Relaxed structures from a DFT study of an adlayer of atomic I on Si-terminated NiSi2(111)

They can include metastable forms and reference structures, such as a clean host or a free molecule. Learned potentials proposed many of the starting structures, and made any amorphous part.

A slab (I7Ni36Si72), relaxed in rev-vdW-DF2 with the first 54 atoms held:
115
Lattice="11.5344 0 0 -5.7672 9.9891 0 0 0 27.5" pbc="T T F"
Si 0 2.22 6
Si 3.845 2.22 6
Si 7.69 2.22 6
Si -1.922 5.55 6
Si 1.922 5.55 6
Si 5.767 5.55 6
Si -3.845 8.879 6
Si 0 8.879 6
Si 3.845 8.879 6
Ni 1.922 1.11 6.785
Ni 5.767 1.11 6.785
Ni 9.612 1.11 6.785
Ni 0 4.44 6.785
Ni 3.845 4.44 6.785
Ni 7.69 4.44 6.785
Ni -1.922 7.769 6.785
Ni 1.922 7.769 6.785
Ni 5.767 7.769 6.785
Si 0 0 7.57
Si 3.845 0 7.57
Si 7.69 0 7.57
Si -1.922 3.33 7.57
Si 1.922 3.33 7.57
Si 5.767 3.33 7.57
Si -3.845 6.659 7.57
Si 0 6.659 7.57
Si 3.845 6.659 7.57
Si 1.922 1.11 9.139
Si 5.767 1.11 9.139
Si 9.612 1.11 9.139
Si 0 4.44 9.139
Si 3.845 4.44 9.139
Si 7.69 4.44 9.139
Si -1.922 7.769 9.139
Si 1.922 7.769 9.139
Si 5.767 7.769 9.139
Ni 0 0 9.924
Ni 3.845 0 9.924
Ni 7.69 0 9.924
Ni -1.922 3.33 9.924
Ni 1.922 3.33 9.924
Ni 5.767 3.33 9.924
Ni -3.845 6.659 9.924
Ni 0 6.659 9.924
Ni 3.845 6.659 9.924
Si 0 2.22 10.709
Si 3.845 2.22 10.709
Si 7.69 2.22 10.709
Si -1.922 5.55 10.709
Si 1.922 5.55 10.709
Si 5.767 5.55 10.709
Si -3.845 8.879 10.709
Si 0 8.879 10.709
Si 3.845 8.879 10.709
Si -1.907 3.304 12.296
Si 1.947 3.317 12.3
Si 5.781 3.316 12.291
Si -3.807 6.642 12.295
Si 0.032 6.629 12.294
Si 3.879 6.656 12.284
Si -5.731 9.983 12.293
Si -1.893 9.971 12.299
Si 1.94 9.969 12.284
Ni 0.02 2.212 13.044
Ni 3.864 2.202 13.049
Ni 7.694 2.195 13.035
Ni -1.893 5.517 13.037
Ni 1.973 5.539 13.046
Ni 5.8 5.541 13.029
Ni 0.028 8.842 13.041
Ni -3.81 8.86 13.043
Ni 3.879 8.883 13.032
Si 5.778 1.075 13.841
Si 9.632 1.107 13.843
Si 0.046 4.434 13.841
Si 7.712 4.417 13.826
Si 1.966 7.757 13.839
Si 5.793 7.76 13.825
Si 1.941 1.093 13.85
Si 3.889 4.417 13.864
Si -1.893 7.74 13.855
Si 3.899 8.892 15.443
Si 0.029 2.214 15.514
Si 3.871 2.187 15.519
Si 7.669 2.174 15.464
Si -1.873 5.485 15.493
Si 2.011 5.534 15.486
Si 5.824 5.551 15.458
Si 0.046 8.806 15.476
Si -3.78 8.854 15.504
Ni 5.761 1.022 16.104
Ni 1.938 1.086 16.113
Ni 9.618 1.129 16.108
Ni 0.088 4.436 16.101
Ni 3.935 4.411 16.14
Ni 7.72 4.394 16.077
Ni -1.88 7.693 16.119
Ni 2.015 7.758 16.105
Ni 5.816 7.772 16.08
Si 3.925 6.636 16.923
Si 1.958 9.974 16.915
Si -1.88 3.336 16.96
Si 1.988 3.312 16.995
Si 5.834 3.265 16.977
Si 0.074 6.643 16.973
Si 7.715 6.61 16.959
Si -1.918 9.919 16.991
Si -5.76 9.976 16.961
I 6.114 2.733 19.398
I -1.672 3.655 19.403
I 7.21 6.503 19.392
I 0.593 7.032 19.394
I 5.259 9.898 19.407
I 2.205 3.41 19.466
I -2.167 9.771 19.452

A slab (I7Ni36Si72), relaxed in rev-vdW-DF2 with the first 54 atoms held:
115
Lattice="11.5344 0 0 -5.7672 9.9891 0 0 0 27.5" pbc="T T F"
Si 0 2.22 6
Si 3.845 2.22 6
Si 7.69 2.22 6
Si -1.922 5.55 6
Si 1.922 5.55 6
Si 5.767 5.55 6
Si -3.845 8.879 6
Si 0 8.879 6
Si 3.845 8.879 6
Ni 1.922 1.11 6.785
Ni 5.767 1.11 6.785
Ni 9.612 1.11 6.785
Ni 0 4.44 6.785
Ni 3.845 4.44 6.785
Ni 7.69 4.44 6.785
Ni -1.922 7.769 6.785
Ni 1.922 7.769 6.785
Ni 5.767 7.769 6.785
Si 0 0 7.57
Si 3.845 0 7.57
Si 7.69 0 7.57
Si -1.922 3.33 7.57
Si 1.922 3.33 7.57
Si 5.767 3.33 7.57
Si -3.845 6.659 7.57
Si 0 6.659 7.57
Si 3.845 6.659 7.57
Si 1.922 1.11 9.139
Si 5.767 1.11 9.139
Si 9.612 1.11 9.139
Si 0 4.44 9.139
Si 3.845 4.44 9.139
Si 7.69 4.44 9.139
Si -1.922 7.769 9.139
Si 1.922 7.769 9.139
Si 5.767 7.769 9.139
Ni 0 0 9.924
Ni 3.845 0 9.924
Ni 7.69 0 9.924
Ni -1.922 3.33 9.924
Ni 1.922 3.33 9.924
Ni 5.767 3.33 9.924
Ni -3.845 6.659 9.924
Ni 0 6.659 9.924
Ni 3.845 6.659 9.924
Si 0 2.22 10.709
Si 3.845 2.22 10.709
Si 7.69 2.22 10.709
Si -1.922 5.55 10.709
Si 1.922 5.55 10.709
Si 5.767 5.55 10.709
Si -3.845 8.879 10.709
Si 0 8.879 10.709
Si 3.845 8.879 10.709
Si -1.894 3.312 12.284
Si 1.953 3.333 12.291
Si 5.796 3.292 12.29
Si 3.872 6.644 12.288
Si 7.698 6.633 12.293
Si 0.009 6.652 12.292
Si -5.723 9.982 12.292
Si -1.895 9.97 12.305
Si 1.965 9.96 12.292
Ni 0.04 2.223 13.033
Ni 3.863 2.201 13.043
Ni 7.733 2.184 13.033
Ni -1.916 5.528 13.032
Ni 5.777 5.501 13.042
Ni 1.935 5.563 13.041
Ni -3.812 8.85 13.044
Ni 0.035 8.87 13.046
Ni 3.907 8.862 13.044
Si 1.943 1.085 13.84
Si 5.796 1.104 13.841
Si 9.663 1.089 13.84
Si 0.023 4.441 13.84
Si 3.839 4.42 13.849
Si 7.706 4.405 13.84
Si -1.884 7.746 13.842
Si 5.813 7.722 13.849
Si 1.968 7.779 13.848
Si 7.767 2.149 15.457
Si 0.064 2.242 15.459
Si 3.866 2.192 15.509
Si -1.931 5.514 15.459
Si 5.768 5.454 15.476
Si 1.932 5.594 15.475
Si -3.788 8.83 15.512
Si 3.967 8.846 15.476
Si 0.058 8.872 15.514
Ni 1.954 1.061 16.097
Ni 5.803 1.106 16.098
Ni 9.727 1.084 16.104
Ni 7.704 4.349 16.102
Ni 3.791 4.41 16.116
Ni 0.009 4.47 16.103
Ni -1.851 7.737 16.099
Ni 5.863 7.654 16.118
Ni 2.017 7.827 16.117
Si -1.876 3.302 16.928
Si 3.889 6.629 16.931
Si 7.763 0.048 16.971
Si 1.887 3.287 16.971
Si 5.767 3.308 16.974
Si -3.748 6.567 16.972
Si 0.073 6.666 16.972
Si -5.704 9.921 16.97
Si -1.875 9.962 16.973
I 7.841 0.67 19.391
I 1.302 3.038 19.39
I 5.292 3.752 19.392
I -3.235 6.186 19.391
I 0.703 6.856 19.387
I 5.693 9.284 19.386
I -1.873 9.962 19.445

A slab (I7Ni36Si72), relaxed in rev-vdW-DF2 with the first 54 atoms held:
115
Lattice="11.5344 0 0 -5.7672 9.9891 0 0 0 27.5" pbc="T T F"
Si 0 2.22 6
Si 3.845 2.22 6
Si 7.69 2.22 6
Si -1.922 5.55 6
Si 1.922 5.55 6
Si 5.767 5.55 6
Si -3.845 8.879 6
Si 0 8.879 6
Si 3.845 8.879 6
Ni 1.922 1.11 6.785
Ni 5.767 1.11 6.785
Ni 9.612 1.11 6.785
Ni 0 4.44 6.785
Ni 3.845 4.44 6.785
Ni 7.69 4.44 6.785
Ni -1.922 7.769 6.785
Ni 1.922 7.769 6.785
Ni 5.767 7.769 6.785
Si 0 0 7.57
Si 3.845 0 7.57
Si 7.69 0 7.57
Si -1.922 3.33 7.57
Si 1.922 3.33 7.57
Si 5.767 3.33 7.57
Si -3.845 6.659 7.57
Si 0 6.659 7.57
Si 3.845 6.659 7.57
Si 1.922 1.11 9.139
Si 5.767 1.11 9.139
Si 9.612 1.11 9.139
Si 0 4.44 9.139
Si 3.845 4.44 9.139
Si 7.69 4.44 9.139
Si -1.922 7.769 9.139
Si 1.922 7.769 9.139
Si 5.767 7.769 9.139
Ni 0 0 9.924
Ni 3.845 0 9.924
Ni 7.69 0 9.924
Ni -1.922 3.33 9.924
Ni 1.922 3.33 9.924
Ni 5.767 3.33 9.924
Ni -3.845 6.659 9.924
Ni 0 6.659 9.924
Ni 3.845 6.659 9.924
Si 0 2.22 10.709
Si 3.845 2.22 10.709
Si 7.69 2.22 10.709
Si -1.922 5.55 10.709
Si 1.922 5.55 10.709
Si 5.767 5.55 10.709
Si -3.845 8.879 10.709
Si 0 8.879 10.709
Si 3.845 8.879 10.709
Si 3.872 0.005 12.293
Si -1.877 3.308 12.292
Si 1.949 3.314 12.288
Si 5.812 3.325 12.291
Si -3.815 6.645 12.304
Si 3.857 6.632 12.291
Si 0.011 6.654 12.292
Si -5.739 9.955 12.292
Si 1.951 9.974 12.283
Ni 0.045 2.176 13.044
Ni 3.89 2.235 13.043
Ni 7.741 2.2 13.033
Ni -1.898 5.525 13.045
Ni 1.918 5.532 13.042
Ni 5.793 5.545 13.043
Ni 3.862 8.845 13.033
Ni -3.803 8.865 13.044
Ni 0.023 8.883 13.032
Si 1.984 1.095 13.85
Si 5.804 1.113 13.84
Si 9.654 1.078 13.84
Si 0.014 4.396 13.849
Si 7.709 4.418 13.841
Si 3.86 4.454 13.85
Si -1.883 7.749 13.841
Si 1.933 7.749 13.839
Si 5.798 7.765 13.841
Si 0.088 2.132 15.478
Si 7.786 2.189 15.457
Si 3.926 2.266 15.477
Si -1.889 5.504 15.514
Si 1.889 5.52 15.476
Si 5.8 5.546 15.509
Si 3.857 8.815 15.459
Si -3.775 8.855 15.512
Si 0.026 8.903 15.458
Ni 9.689 1.026 16.103
Ni 2.067 1.084 16.118
Ni 5.851 1.141 16.101
Ni -0.004 4.333 16.118
Ni 7.709 4.412 16.099
Ni 3.845 4.501 16.117
Ni -1.861 7.724 16.099
Ni 1.901 7.747 16.102
Ni 5.824 7.768 16.097
Si 1.969 3.307 16.93
Si 1.968 9.964 16.928
Si 9.604 3.244 16.971
Si 5.786 3.339 16.976
Si -3.799 6.633 16.974
Si 0.03 6.596 16.973
Si 3.864 6.713 16.972
Si -5.68 9.969 16.972
Si -1.796 9.95 16.972
I 0.559 0.419 19.39
I 9.104 2.867 19.391
I 5.171 3.519 19.396
I 0.186 5.964 19.39
I -3.799 6.632 19.446
I 3.791 7.344 19.391
I -1.21 9.694 19.39

A slab (I8Ni36Si72), relaxed in rev-vdW-DF2 with the first 54 atoms held:
116
Lattice="11.5344 0 0 -5.7672 9.9891 0 0 0 27.5" pbc="T T F"
Si 0 2.22 6
Si 3.845 2.22 6
Si 7.69 2.22 6
Si -1.922 5.55 6
Si 1.922 5.55 6
Si 5.767 5.55 6
Si -3.845 8.879 6
Si 0 8.879 6
Si 3.845 8.879 6
Ni 1.922 1.11 6.785
Ni 5.767 1.11 6.785
Ni 9.612 1.11 6.785
Ni 0 4.44 6.785
Ni 3.845 4.44 6.785
Ni 7.69 4.44 6.785
Ni -1.922 7.769 6.785
Ni 1.922 7.769 6.785
Ni 5.767 7.769 6.785
Si 0 0 7.57
Si 3.845 0 7.57
Si 7.69 0 7.57
Si -1.922 3.33 7.57
Si 1.922 3.33 7.57
Si 5.767 3.33 7.57
Si -3.845 6.659 7.57
Si 0 6.659 7.57
Si 3.845 6.659 7.57
Si 1.922 1.11 9.139
Si 5.767 1.11 9.139
Si 9.612 1.11 9.139
Si 0 4.44 9.139
Si 3.845 4.44 9.139
Si 7.69 4.44 9.139
Si -1.922 7.769 9.139
Si 1.922 7.769 9.139
Si 5.767 7.769 9.139
Ni 0 0 9.924
Ni 3.845 0 9.924
Ni 7.69 0 9.924
Ni -1.922 3.33 9.924
Ni 1.922 3.33 9.924
Ni 5.767 3.33 9.924
Ni -3.845 6.659 9.924
Ni 0 6.659 9.924
Ni 3.845 6.659 9.924
Si 0 2.22 10.709
Si 3.845 2.22 10.709
Si 7.69 2.22 10.709
Si -1.922 5.55 10.709
Si 1.922 5.55 10.709
Si 5.767 5.55 10.709
Si -3.845 8.879 10.709
Si 0 8.879 10.709
Si 3.845 8.879 10.709
Si -1.898 3.315 12.297
Si 1.948 3.315 12.302
Si 5.794 3.314 12.296
Si -3.816 6.643 12.3
Si 0.025 6.645 12.297
Si 3.871 6.645 12.296
Si -5.741 9.973 12.296
Si -1.896 9.974 12.296
Si 1.948 9.975 12.284
Ni 0.025 2.203 13.04
Ni 3.874 2.203 13.041
Ni 7.717 2.2 13.034
Ni -1.895 5.534 13.039
Ni 1.95 5.536 13.04
Ni 5.797 5.534 13.036
Ni -3.817 8.861 13.036
Ni 0.031 8.866 13.034
Ni 3.869 8.865 13.033
Si 1.949 1.093 13.835
Si 5.796 1.093 13.843
Si 9.64 1.093 13.843
Si 0.028 4.423 13.836
Si 3.873 4.425 13.835
Si 7.717 4.417 13.833
Si -1.889 7.757 13.833
Si 1.951 7.753 13.843
Si 5.789 7.757 13.833
Si 0.045 2.192 15.504
Si 3.894 2.192 15.503
Si 7.735 2.187 15.469
Si -1.877 5.523 15.504
Si 1.969 5.524 15.504
Si 5.815 5.523 15.499
Si -3.798 8.851 15.499
Si 0.051 8.856 15.469
Si 3.885 8.856 15.466
Ni 1.971 1.08 16.09
Ni 5.818 1.081 16.108
Ni 9.657 1.08 16.108
Ni 0.046 4.413 16.092
Ni 3.895 4.413 16.09
Ni 7.737 4.407 16.087
Ni -1.871 7.745 16.086
Ni 1.97 7.745 16.108
Ni 5.811 7.744 16.084
Si 1.971 9.961 16.936
Si -1.878 3.305 16.969
Si 1.971 3.302 16.976
Si 5.819 3.306 16.97
Si -3.797 6.632 16.966
Si 0.043 6.633 16.968
Si 3.898 6.634 16.97
Si -5.718 9.956 16.97
Si -1.876 9.957 16.97
I 5.845 3.239 19.444
I 9.627 3.243 19.441
I 1.97 3.303 19.445
I -3.8 6.634 19.433
I 0.082 6.69 19.441
I 3.852 6.692 19.444
I -1.804 9.968 19.444
I 5.744 9.967 19.444

A slab (I9Ni36Si72), relaxed in rev-vdW-DF2 with the first 54 atoms held:
117
Lattice="11.5344 0 0 -5.7672 9.9891 0 0 0 27.5" pbc="T T F"
Si 0 2.22 6
Si 3.845 2.22 6
Si 7.69 2.22 6
Si -1.922 5.55 6
Si 1.922 5.55 6
Si 5.767 5.55 6
Si -3.845 8.879 6
Si 0 8.879 6
Si 3.845 8.879 6
Ni 1.922 1.11 6.785
Ni 5.767 1.11 6.785
Ni 9.612 1.11 6.785
Ni 0 4.44 6.785
Ni 3.845 4.44 6.785
Ni 7.69 4.44 6.785
Ni -1.922 7.769 6.785
Ni 1.922 7.769 6.785
Ni 5.767 7.769 6.785
Si 0 0 7.57
Si 3.845 0 7.57
Si 7.69 0 7.57
Si -1.922 3.33 7.57
Si 1.922 3.33 7.57
Si 5.767 3.33 7.57
Si -3.845 6.659 7.57
Si 0 6.659 7.57
Si 3.845 6.659 7.57
Si 1.922 1.11 9.139
Si 5.767 1.11 9.139
Si 9.612 1.11 9.139
Si 0 4.44 9.139
Si 3.845 4.44 9.139
Si 7.69 4.44 9.139
Si -1.922 7.769 9.139
Si 1.922 7.769 9.139
Si 5.767 7.769 9.139
Ni 0 0 9.924
Ni 3.845 0 9.924
Ni 7.69 0 9.924
Ni -1.922 3.33 9.924
Ni 1.922 3.33 9.924
Ni 5.767 3.33 9.924
Ni -3.845 6.659 9.924
Ni 0 6.659 9.924
Ni 3.845 6.659 9.924
Si 0 2.22 10.709
Si 3.845 2.22 10.709
Si 7.69 2.22 10.709
Si -1.922 5.55 10.709
Si 1.922 5.55 10.709
Si 5.767 5.55 10.709
Si -3.845 8.879 10.709
Si 0 8.879 10.709
Si 3.845 8.879 10.709
Si -1.896 3.314 12.299
Si 1.949 3.314 12.299
Si 5.794 3.314 12.299
Si -3.818 6.644 12.299
Si 0.027 6.644 12.299
Si 3.871 6.644 12.299
Si -5.741 9.974 12.299
Si -1.896 9.974 12.299
Si 1.949 9.974 12.299
Ni 0.028 2.204 13.035
Ni 3.873 2.203 13.035
Ni 7.718 2.204 13.035
Ni -1.894 5.533 13.035
Ni 1.951 5.533 13.035
Ni 5.795 5.533 13.035
Ni -3.817 8.863 13.035
Ni 0.028 8.863 13.035
Ni 3.873 8.863 13.035
Si 1.95 1.094 13.835
Si 5.795 1.094 13.835
Si 9.64 1.094 13.835
Si 0.028 4.424 13.835
Si 3.873 4.424 13.834
Si 7.717 4.424 13.835
Si -1.895 7.753 13.835
Si 1.95 7.753 13.835
Si 5.795 7.753 13.835
Si 0.045 2.194 15.497
Si 3.889 2.194 15.497
Si 7.734 2.194 15.496
Si -1.878 5.524 15.497
Si 1.967 5.524 15.497
Si 5.812 5.524 15.497
Si -3.8 8.853 15.497
Si 0.045 8.854 15.497
Si 3.889 8.854 15.496
Ni 1.968 1.083 16.088
Ni 5.813 1.084 16.088
Ni 9.658 1.084 16.088
Ni 0.046 4.413 16.088
Ni 3.891 4.413 16.088
Ni 7.735 4.413 16.088
Ni -1.876 7.743 16.088
Ni 1.968 7.743 16.088
Ni 5.813 7.743 16.088
Si -1.876 3.303 16.97
Si 1.969 3.303 16.97
Si 5.814 3.303 16.97
Si -3.798 6.632 16.97
Si 0.047 6.633 16.97
Si 3.892 6.633 16.97
Si -5.72 9.962 16.969
Si -1.876 9.962 16.969
Si 1.969 9.962 16.97
I -1.883 3.308 19.44
I 1.964 3.31 19.44
I 5.807 3.305 19.44
I -3.808 6.635 19.439
I 0.038 6.637 19.44
I 3.885 6.64 19.44
I -5.726 9.97 19.439
I -1.884 9.964 19.44
I 1.962 9.967 19.44
